Relaxed point defects in HgCd3O4 (Pmn21)

Each is one defect in a periodic cell, named by the atoms that it adds and removes. Nearby atoms may have rearranged, and its site needn't be the most stable one. Unless it was free, the lattice is the bulk crystal's, which may come from another functional.

One Cd vacancy (Cd23Hg8O32), relaxed in r2SCAN:
63
Lattice="7.3603 6.3703 -5.66 7.3603 6.3703 5.66 14.7207 0 -22.6402" pbc="T T T"
O 22.081 7.281 -24.84
Hg 22.081 7.353 -22.544
O 18.448 5.348 -22.001
O 23.939 8.552 -21.99
O 16.56 2.204 -21.906
Hg 18.82 5.567 -19.766
Cd 23.846 8.566 -19.777
Cd 16.416 2.165 -19.698
O 22.081 7.389 -19.214
O 23.958 10.618 -19.155
O 18.447 7.564 -19.11
O 15.453 4.028 -18.874
Hg 22.081 7.418 -16.873
Cd 18.443 7.477 -16.86
Cd 23.972 10.664 -16.883
Cd 16.436 4.308 -16.836
O 18.328 5.317 -16.514
O 12.862 2.182 -16.33
O 20.241 8.574 -16.246
O 14.72 5.421 -15.977
Cd 12.955 2.196 -14.117
Hg 18.308 5.497 -14.12
Cd 20.385 8.535 -14.038
Cd 14.72 5.428 -13.706
O 12.843 4.248 -13.495
O 18.464 7.654 -13.513
O 14.72 7.599 -13.419
O 21.348 10.398 -13.214
O 14.72 5.31 -11.326
Cd 18.425 7.457 -11.308
Cd 12.829 4.294 -11.223
Cd 20.365 10.679 -11.176
Hg 14.72 7.482 -11.053
O 9.285 2.158 -10.704
O 10.993 5.348 -10.681
O 16.651 8.512 -10.585
Cd 9.154 2.087 -8.554
Hg 10.621 5.567 -8.446
Cd 16.641 8.596 -8.391
O 16.636 10.749 -7.911
O 9.17 4.159 -7.778
O 10.994 7.564 -7.79
O 14.72 8.295 -7.525
Hg 14.72 7.078 -5.902
Cd 16.54 10.572 -5.706
Cd 9.256 4.228 -5.548
Cd 10.998 7.477 -5.54
O 11.112 5.317 -5.194
O 7.36 5.222 -5.072
O 12.796 8.529 -5.044
O 5.429 2.141 -4.925
Cd 12.927 8.458 -2.894
Cd 7.36 5.209 -2.825
Hg 11.133 5.497 -2.8
Cd 5.439 2.226 -2.731
Cd 14.72 11.622 -2.735
O 5.444 4.379 -2.251
O 10.977 7.654 -2.193
O 12.91 10.529 -2.118
Cd 5.54 4.202 -0.046
Cd 11.016 7.457 0.012
Cd 12.825 10.598 0.112
O 7.36 5.202 0.713

One interstitial Ag atom (AgCd24Hg8O32), relaxed in r2SCAN with the lattice free:
65
Lattice="-7.3348 -6.451 -5.8253 7.3348 6.3432 -5.7077 14.6695 0.2155 23.0659" pbc="T T T"
Cd -0.014 -1.086 -8.643
O -1.792 -2.282 -8.12
Cd -1.897 -2.28 -5.923
Cd 5.474 4.084 -5.756
Cd 3.641 0.973 -5.733
O -0.014 -1.237 -5.44
Cd -0.014 -1.359 -3.286
Cd 5.499 2.052 -2.873
Hg 3.566 -1.094 -2.822
O -1.755 -2.286 -2.293
O 1.728 -2.286 -2.293
O -3.626 -5.393 -2.246
O 3.611 1.101 -2.246
Cd 9.205 4.171 -0.097
Cd 1.834 -2.259 -0.048
Cd 3.59 1.033 -0.038
Hg 7.321 1.069 0.004
O 3.601 -1.078 0.503
O -1.892 -4.333 0.622
O 5.4 2.101 0.624
O -0.014 -1.284 0.697
Hg 3.629 -1.066 2.806
Cd 5.498 2.077 2.838
Cd 9.145 2.077 2.838
O -0.014 -5.357 3.403
O 1.765 -2.174 3.413
O 5.516 -2.181 3.497
O 7.321 1.028 3.454
Cd 5.363 -1.92 5.677
Hg 7.321 1.089 5.754
Cd 11.001 1.081 5.8
Cd 12.829 4.405 5.791
O 1.908 -4.243 6.331
O 7.321 -1.16 6.345
O 3.546 -1.008 6.381
O 9.199 2.118 6.447
Cd 12.822 2.226 8.537
Cd 7.321 -0.988 8.564
Cd 9.143 2.16 8.66
Cd 14.656 5.372 8.715
Cd 5.373 -4.13 8.873
O 3.599 -5.286 9.287
O 5.515 -2.005 9.285
O 9.127 -2.005 9.285
O 11.031 1.208 9.287
Cd 9.148 -1.938 11.499
Cd 11.052 1.141 11.495
Cd 16.614 4.531 11.502
O 5.443 -4.082 12.009
O 11.042 -0.971 12.036
O 7.321 -0.997 12.213
Hg 14.656 2.241 12.295
O 12.629 2.425 12.377
Hg 11.014 -0.959 14.339
Hg 18.411 5.465 14.536
Cd 16.604 2.321 14.699
O 14.656 1.272 14.903
O 9.127 -2.073 15.03
Hg 14.656 1.22 17.323
O 16.534 2.369 17.834
O 11.096 -0.9 17.914
O 9.348 -3.918 18.085
Cd 16.489 2.334 20.069
O 14.656 1.134 20.294
Ag 14.656 0.211 22.146

One interstitial H atom (Cd24HHg8O32, charge +1), loosely relaxed in r2SCAN:
65
Lattice="7.3603 6.3703 -5.66 7.3603 -6.3703 -5.66 -7.3603 6.3703 -5.66" pbc="T T T"
Cd 7.316 5.281 -14.111
O 9.125 4.176 -13.556
O 5.513 4.216 -13.49
O 3.652 7.405 -13.511
Cd 3.624 1.02 -11.382
Hg 7.309 1.075 -11.262
Cd 1.859 4.248 -11.344
Cd 9.164 4.224 -11.342
Cd 5.399 4.286 -11.268
Cd 3.638 7.298 -11.286
Cd 1.893 10.602 -11.286
Cd 10.992 1.128 -11.25
O 1.836 2.128 -10.779
O 5.406 2.146 -10.77
O 1.858 8.475 -10.765
O -0.001 5.237 -10.731
O 7.311 5.238 -10.737
O 0.038 11.608 -10.679
O 9.188 2.15 -10.649
O 3.599 5.262 -10.463
Hg 11.023 -1.109 -8.562
Cd 7.395 -1.021 -8.568
Cd 1.774 1.966 -8.586
Cd 5.464 2.054 -8.565
H 2.421 4.539 -8.645
Cd 1.742 8.467 -8.568
Cd -1.882 2.064 -8.468
Hg -3.618 5.292 -8.501
Cd -0.107 5.344 -8.537
Cd 7.538 5.297 -8.541
Hg 3.622 -1.07 -8.438
Cd 9.186 2.097 -8.423
Cd -1.874 8.485 -8.437
Hg 4.433 5.746 -8.186
O 7.315 1.07 -7.979
O 1.761 4.169 -8.036
O 9.144 -2.148 -7.895
O 5.584 -2.05 -7.899
O -0.046 1.023 -7.927
O 3.636 1.125 -7.86
O 5.701 4.143 -7.886
O -1.79 4.162 -7.868
O -0.037 7.41 -7.927
O -3.745 7.466 -7.939
O 3.659 7.635 -7.866
O 9.239 4.195 -7.838
Hg 7.282 -5.347 -5.656
Cd 5.502 -2.105 -5.686
Hg 7.303 1.04 -5.668
Cd -1.843 4.229 -5.656
Cd 1.916 4.275 -5.737
Cd 3.636 1.044 -5.642
Hg -0.023 1.069 -5.607
Cd 5.594 4.18 -5.61
O 3.639 -1.08 -5.152
O 3.749 5.334 -5.244
O -1.951 2.113 -5.07
O 1.854 2.197 -5.086
O 0.048 5.222 -5.139
O -3.649 5.311 -5.09
O 5.459 -4.198 -5.033
O 5.438 2.11 -5.002
Cd 1.775 2.124 -2.856
Cd -1.79 2.268 -2.878
O -0.064 1.03 -2.329

One interstitial H atom (Cd24HHg8O32, charge -1), loosely relaxed in r2SCAN:
65
Lattice="7.3603 6.3703 -5.66 7.3603 -6.3703 -5.66 -7.3603 6.3703 -5.66" pbc="T T T"
Hg 3.641 5.225 -14.081
Cd 7.371 5.311 -14.025
O 9.213 4.193 -13.555
O 3.705 7.45 -13.619
O 5.548 4.2 -13.493
Cd 3.644 7.407 -11.387
Cd 5.477 4.215 -11.279
Cd 9.263 4.211 -11.342
Hg 0.018 7.461 -11.283
Cd 11.148 1.043 -11.249
Cd 3.565 1.104 -11.249
Hg 7.375 1.119 -11.203
Cd 1.852 4.22 -11.232
Cd 1.79 10.655 -11.207
O 5.44 2.104 -10.668
O 9.33 2.109 -10.695
O 7.383 5.06 -10.733
O 0.008 5.279 -10.708
O 3.676 5.332 -10.737
O 1.893 8.516 -10.676
O 1.88 2.211 -10.472
O -0.046 11.583 -10.529
Hg 3.736 -1.077 -8.468
Cd 5.546 2.128 -8.452
Cd 9.214 2.122 -8.479
Cd 0.021 5.349 -8.493
Cd 7.388 5.298 -8.526
Cd 1.867 8.448 -8.459
Cd 7.349 -1.08 -8.444
Cd -1.755 2.079 -8.371
Hg -3.752 5.33 -8.37
Hg 3.736 5.299 -8.414
Cd -1.809 8.47 -8.439
Cd 1.857 2.123 -8.306
O 7.386 1.043 -7.954
O -1.79 4.233 -7.981
O 1.809 4.281 -7.851
O 0.027 7.433 -7.875
O 5.584 -2.191 -7.771
O 9.121 -2.204 -7.801
O 3.738 1.079 -7.833
O 5.614 4.221 -7.804
O 9.135 4.185 -7.785
O -3.678 7.512 -7.826
O 3.729 7.492 -7.807
O 0.043 1.031 -7.698
Hg 7.315 -5.271 -5.888
Cd -1.858 4.347 -5.748
Cd 5.546 -2.181 -5.553
Cd 3.727 0.979 -5.616
Cd 5.531 4.23 -5.571
Cd 1.847 4.302 -5.635
Hg -0.015 1.048 -5.494
O -2.033 2.27 -5.189
O 2.03 2.214 -5.111
O -3.697 5.345 -5.117
O 3.7 5.314 -5.074
O 5.667 -4.321 -4.962
O 3.716 -1.126 -5.039
O 5.493 2.113 -4.994
O -0.015 5.272 -5.006
O -0.059 1.075 -3.204
Cd -1.906 2.176 -2.977
Cd 1.845 2.105 -2.903
H 1.194 0.395 -1.112

N in place of one O atom (Cd24Hg8NO31, charge +1), loosely relaxed in r2SCAN:
64
Lattice="7.3603 6.3703 -5.66 7.3603 -6.3703 -5.66 -7.3603 6.3703 -5.66" pbc="T T T"
Cd 7.377 5.148 -14.114
Hg 4.08 5.534 -14.004
O 9.244 4.223 -13.553
O 3.611 7.617 -13.547
O 5.581 4.091 -13.41
Cd 2.012 4.7 -11.868
Cd 3.838 0.948 -11.52
Cd 10.964 1.075 -11.364
Hg 7.326 1.15 -11.291
Cd 9.34 4.288 -11.344
Cd 3.679 7.581 -11.297
Cd 1.961 10.621 -11.298
Cd 5.505 4.218 -11.168
O 0.174 5.317 -10.887
O 3.757 5.459 -10.878
O 9.232 2.192 -10.746
O 0.044 11.504 -10.725
O 5.384 2.112 -10.646
O 7.457 5.134 -10.633
O 1.868 8.555 -10.639
O 2.029 2.994 -10.195
N 1.894 3.414 -9.024
Cd 0.186 5.388 -8.7
Cd 7.317 -1 -8.595
Hg 3.776 -1.028 -8.466
Cd 9.085 2.142 -8.543
Cd -1.857 2.21 -8.491
Hg 3.211 5.218 -8.487
Cd -1.856 8.424 -8.493
Cd 5.366 2.138 -8.422
Hg -3.624 5.108 -8.401
Cd 7.295 5.252 -8.381
Cd 1.84 8.484 -8.429
O 9.225 -2.168 -8.321
O 7.256 1.086 -8.005
O -1.548 4.3 -7.958
O 5.354 4.299 -8.019
O -3.776 7.435 -8.006
O -0.001 7.396 -7.955
O 5.623 -2.195 -7.944
O 3.656 7.319 -7.924
O -0.297 0.844 -7.823
O 9.146 4.225 -7.847
O 3.639 1.045 -7.677
Cd 1.602 1.765 -7.524
Cd 5.477 4.199 -5.82
Cd 5.661 -2.03 -5.747
Hg 7.364 1.204 -5.703
Cd -1.674 4.331 -5.727
Hg 6.828 -5.636 -5.431
Hg -0.426 0.783 -5.362
Cd 3.724 0.97 -5.42
O 1.783 2.085 -5.244
O 0.167 5.315 -5.168
O 5.442 -4.117 -5.093
Cd 2.056 4.257 -5.086
O -3.571 5.306 -5.148
O 3.818 -1.14 -5.029
O 5.473 2.184 -5.031
O -1.877 2.293 -5.004
O 3.865 5.41 -5.011
Cd 1.68 1.997 -2.903
Cd -1.874 2.059 -2.753
O -0.061 0.993 -2.135

N in place of one O atom (Cd24Hg8NO31, charge +3, atomic moments summing to 1.5 μB), loosely relaxed in r2SCAN:
64
Lattice="7.3603 6.3703 -5.66 7.3603 -6.3703 -5.66 -7.3603 6.3703 -5.66" pbc="T T T"
Cd 7.395 5.218 -14.133
Hg 4.107 5.511 -14.054
O 9.238 4.236 -13.601
O 3.587 7.559 -13.61
O 5.608 4.091 -13.481
Cd 1.998 4.641 -11.812
Cd 3.83 0.908 -11.597
Cd 9.332 4.287 -11.404
Cd 3.647 7.546 -11.375
Hg 7.334 1.089 -11.309
Cd 10.922 1.1 -11.312
Cd 5.556 4.16 -11.255
Cd 1.978 10.6 -11.254
O 0.16 5.33 -10.9
O 3.79 5.411 -10.874
O 5.372 2.073 -10.699
O 9.177 2.215 -10.74
O 7.458 5.143 -10.652
O 1.856 8.513 -10.676
O 0.07 11.547 -10.737
O 1.964 3.086 -9.981
N 1.907 3.657 -8.867
Cd 0.081 5.337 -8.713
Cd 7.353 -1.021 -8.585
Hg 3.835 5.417 -8.562
Hg 3.75 -0.946 -8.475
Cd 5.338 2.031 -8.49
Cd 9.054 2.134 -8.547
Cd -1.885 2.207 -8.517
Cd -1.843 8.391 -8.486
Cd 1.767 8.504 -8.479
Hg -3.644 5.046 -8.436
Cd 7.394 5.268 -8.394
O 9.259 -2.179 -8.268
O -3.788 7.411 -8.069
O 5.591 -2.128 -7.971
O 7.247 1.061 -8.013
O 5.532 4.157 -7.972
O 0.001 7.342 -7.955
O -1.618 4.274 -7.897
O 3.598 7.453 -7.872
O -0.299 0.896 -7.817
O 9.169 4.188 -7.795
O 3.587 1.09 -7.628
Cd 1.575 1.811 -7.467
Cd 5.65 -2.009 -5.778
Cd 5.531 4.166 -5.759
Hg 7.334 1.2 -5.734
Cd -1.675 4.31 -5.68
Hg 6.797 -5.62 -5.441
Cd 3.681 0.971 -5.36
Hg -0.511 0.753 -5.339
O 1.744 2.083 -5.203
O 0.178 5.283 -5.154
O 5.425 -4.097 -5.115
O -3.568 5.312 -5.117
O 3.863 5.397 -5.098
O 3.797 -1.152 -5.042
O 5.463 2.15 -5.014
O -1.931 2.259 -5
Cd 2.072 4.233 -5.035
Cd 1.65 1.991 -2.883
Cd -1.897 2.132 -2.741
O -0.116 0.996 -2.151

N in place of one O atom (Cd24Hg8NO31, atomic moments summing to 0.8 μB), relaxed in r2SCAN:
64
Lattice="7.3603 6.3703 -5.66 7.3603 -6.3703 -5.66 -7.3603 6.3703 -5.66" pbc="T T T"
Cd 7.357 5.272 -14.185
Hg 3.719 5.319 -14.077
O 9.173 4.213 -13.571
O 5.587 4.179 -13.529
O 3.667 7.511 -13.541
Cd 11.066 1.025 -11.358
Hg -0.022 1.066 -11.299
Cd 3.699 1.061 -11.333
Hg 7.34 1.065 -11.29
Cd 9.217 4.245 -11.348
Cd 1.875 4.273 -11.306
Cd 5.513 4.268 -11.305
Cd 3.704 7.435 -11.316
Hg 0.043 7.478 -11.309
Cd 1.849 10.626 -11.341
O 9.267 2.134 -10.771
O -0.013 5.274 -10.79
O 3.703 5.338 -10.772
O 1.888 2.147 -10.745
O 5.48 2.16 -10.699
O 7.382 5.251 -10.728
O 1.913 8.537 -10.693
O -0.011 11.613 -10.746
Cd -0.034 5.305 -8.581
Hg 3.693 -1.055 -8.472
Cd 7.383 -1.025 -8.466
Cd -1.836 2.124 -8.481
Cd 1.775 2.058 -8.536
Cd 9.192 2.115 -8.549
Cd 5.511 2.182 -8.476
Cd 7.338 5.339 -8.508
Cd -1.787 8.47 -8.535
Cd 1.89 8.467 -8.472
Hg 3.464 5.284 -8.392
O -0.033 1.004 -7.963
O 7.341 1.1 -7.975
O 0.046 7.392 -7.972
O 5.575 -2.138 -7.913
O 9.169 -2.127 -7.862
O 3.655 1.148 -7.909
O -1.807 4.241 -7.905
N 1.742 4.165 -7.88
O 9.126 4.214 -7.906
O 5.502 4.31 -7.936
O -3.628 7.48 -7.893
O 3.772 7.473 -7.929
Cd 5.502 -2.13 -5.693
Cd 3.687 1.054 -5.678
Cd 1.842 4.23 -5.658
Cd -1.834 4.283 -5.68
Cd 5.48 4.277 -5.709
Hg 0.041 1.064 -5.63
O 3.684 -1.055 -5.14
O -1.852 2.173 -5.102
O 5.483 2.167 -5.095
O -3.681 5.319 -5.136
O 3.668 5.311 -5.063
O 5.467 -4.216 -5.043
O 1.913 2.136 -5.004
O 0.013 5.26 -5.028
Cd -1.771 2.131 -2.884
Hg 3.636 -1.066 -2.814
Cd 1.882 2.142 -2.793
O 0.045 1.074 -2.295

N in place of one O atom (Cd24Hg8NO31, charge +2, atomic moments summing to 0.8 μB), loosely relaxed in r2SCAN:
64
Lattice="7.3603 6.3703 -5.66 7.3603 -6.3703 -5.66 -7.3603 6.3703 -5.66" pbc="T T T"
Cd 7.357 5.133 -14.128
Hg 4.107 5.549 -13.982
O 9.239 4.23 -13.564
O 3.614 7.621 -13.565
O 5.57 4.084 -13.394
Cd 1.999 4.633 -11.83
Cd 3.756 1.008 -11.502
Cd 10.957 1.081 -11.364
Cd 9.335 4.299 -11.358
Hg 7.322 1.14 -11.326
Cd 3.654 7.578 -11.314
Cd 1.959 10.634 -11.305
Cd 5.495 4.207 -11.147
O 0.167 5.343 -10.894
O 3.753 5.462 -10.891
O 9.217 2.201 -10.753
O 5.389 2.092 -10.652
O 7.454 5.166 -10.652
O 0.041 11.523 -10.734
O 1.859 8.571 -10.647
O 2.084 2.908 -10.208
N 1.954 3.322 -9.02
Cd 0.239 5.344 -8.69
Cd 7.342 -0.98 -8.568
Cd 9.078 2.144 -8.553
Hg 3.787 -1.055 -8.492
Cd -1.848 2.23 -8.498
Hg 3.192 5.236 -8.517
Cd -1.847 8.411 -8.479
Cd 5.339 2.129 -8.436
Hg -3.611 5.079 -8.392
Cd 7.298 5.263 -8.391
Cd 1.846 8.484 -8.443
O 9.237 -2.169 -8.298
O 7.249 1.109 -7.989
O 5.367 4.291 -8.043
O -3.776 7.427 -8.003
O 0.013 7.382 -7.97
O 5.637 -2.186 -7.946
O 9.15 4.232 -7.853
O -1.543 4.318 -7.943
O 3.662 7.334 -7.921
O -0.308 0.839 -7.835
O 3.662 1 -7.64
Cd 1.62 1.664 -7.518
Cd 5.467 4.217 -5.846
Cd 5.662 -2.014 -5.745
Hg 7.349 1.213 -5.692
Cd -1.671 4.363 -5.718
Hg 6.836 -5.613 -5.43
Hg -0.494 0.779 -5.36
Cd 3.728 0.978 -5.381
O 1.781 2.096 -5.255
O -3.579 5.342 -5.153
O 5.439 -4.104 -5.097
Cd 2.061 4.26 -5.063
O 0.171 5.326 -5.136
O 3.81 -1.138 -5.018
O 5.47 2.213 -5.016
O -1.894 2.309 -5.016
O 3.865 5.42 -4.992
Cd 1.683 2 -2.918
Cd -1.869 2.065 -2.754
O -0.055 1.001 -2.135

One interstitial O atom (Cd24Hg8O33), relaxed in r2SCAN with the lattice free:
65
Lattice="7.4227 -6.3847 -5.5656 0.0173 -0.0177 11.1728 -14.8607 -0.0732 22.3242" pbc="T T T"
Cd 3.764 -5.38 0.055
Cd 1.829 -2.143 0.121
Cd 1.843 -4.32 2.795
Cd -0.044 -1.016 2.997
O 3.728 -5.29 3.34
O 1.816 -2.188 3.351
Cd -2.103 -2.281 5.43
O -0.454 -0.723 5.406
Cd 2.061 -2.288 5.541
Cd 3.778 -5.395 5.565
Hg -0.003 -5.247 5.694
O 1.97 -4.36 6.221
O 0.112 -1.686 6.381
Cd -1.854 -4.258 8.432
Cd 1.867 -4.293 8.45
Hg -3.67 -1.143 8.457
Cd -0.014 -1.054 8.526
O -0.005 -5.348 8.865
O 3.748 -5.279 8.998
O -1.8 -2.173 9.094
O 1.789 -2.187 9.056
Cd -3.722 -5.397 11.151
Hg 0.05 -5.358 11.204
Cd -5.558 -2.092 11.173
Cd -1.837 -2.186 11.342
O -1.895 -4.343 11.705
O 1.94 -4.301 11.744
O -3.698 -1.103 11.684
O 0.008 -1.14 11.888
Cd -1.849 -4.404 13.927
Cd -7.463 -1.082 13.91
Cd -5.578 -4.302 14.045
Hg -3.768 -1.066 14.012
O -1.88 -2.26 14.38
O 0.015 -5.357 14.529
O -3.724 -5.341 14.543
O -5.661 -2.169 14.531
Cd -3.745 -5.414 16.772
Cd -9.272 -2.155 16.768
Cd -5.628 -2.141 16.762
Hg -7.441 -5.433 16.868
O -5.546 -4.273 17.258
O -3.773 -1.125 17.3
O -1.949 -4.32 17.369
O -7.453 -1.143 17.38
Cd -9.311 -4.295 19.513
Cd -5.562 -4.287 19.491
Hg -11.233 -1.164 19.612
Cd -7.433 -1.099 19.61
O -7.431 -5.281 19.997
O -3.719 -5.302 20.101
O -9.272 -2.182 20.101
O -5.603 -2.187 20.122
Cd -9.331 -2.117 22.326
Hg -7.382 -4.922 22.353
O -9.381 -4.233 22.936
O -7.439 -1.155 22.859
O -11.188 -1.13 22.865
O -5.435 -4.238 22.97
Cd -9.275 -4.317 25.175
Hg -11.154 -1.127 25.192
O -7.424 -5.386 25.65
O -9.236 -2.193 25.712
O -11.118 -1.136 28.441
O -9.326 -4.301 28.453
